Relaxed crystal structures

LaAl2C2 (P-3m1), relaxed in r2SCAN:
{"group": "P-3m1", "cell": {"a": 3.5, "c": 6.601}, "sites": [["La", "1a", 0, 0, 0], ["Al", "2d", "1/3", "2/3", 0.6286], ["C", "2d", "1/3", "2/3", 0.3047]]}

YAl2C2 (P63/mmc), relaxed in r2SCAN:
{"group": "P6_3/mmc", "cell": {"a": 3.465, "c": 12.401}, "sites": [["Y", "2b", 0, 0, 0.25], ["Al", "4f", "1/3", "2/3", 0.9314], ["C", "4f", "1/3", "2/3", 0.1038]]}

MnBe2Al2 (P-1), relaxed in r2SCAN:
{"group": "P-1", "cell": {"a": 4.208, "b": 4.463, "c": 4.518, "alpha": 63.4, "beta": 64.19, "gamma": 63.16}, "sites": [["Mn", "1a", 0, 0, 0], ["Be", "1f", 0.5, 0, 0.5], ["Be", "1g", 0, 0.5, 0.5], ["Al", "2i", 0.3729, 0.3879, 0.8691]]}

CaThAl4C4 (P-3m1), relaxed in r2SCAN:
{"group": "P-3m1", "cell": {"a": 3.462, "c": 12.833}, "sites": [["Ca", "1a", 0, 0, 0], ["Th", "1b", 0, 0, 0.5], ["Al", "2d", "1/3", "2/3", 0.3102], ["Al", "2d", "1/3", "2/3", 0.8224], ["C", "2d", "1/3", "2/3", 0.1414], ["C", "2d", "1/3", "2/3", 0.6562]]}

YAl2C2 (P63/mmc), relaxed in r2SCAN:
{"group": "P6_3/mmc", "cell": {"a": 3.469, "c": 24.665}, "sites": [["Y", "2a", 0, 0, 0], ["Y", "2b", 0, 0, 0.25], ["Al", "4f", "1/3", "2/3", 0.1595], ["Al", "4f", "1/3", "2/3", 0.9093], ["C", "4f", "1/3", "2/3", 0.0707], ["C", "4f", "1/3", "2/3", 0.8246]]}

YAl2C2 (P-3m1), relaxed in r2SCAN:
{"group": "P-3m1", "cell": {"a": 3.443, "c": 13.284}, "sites": [["Y", "2d", "1/3", "2/3", 0.1018], ["Al", "2c", 0, 0, 0.2784], ["Al", "2d", "1/3", "2/3", 0.5709], ["C", "1a", 0, 0, 0], ["C", "1b", 0, 0, 0.5], ["C", "2d", "1/3", "2/3", 0.7205]]}
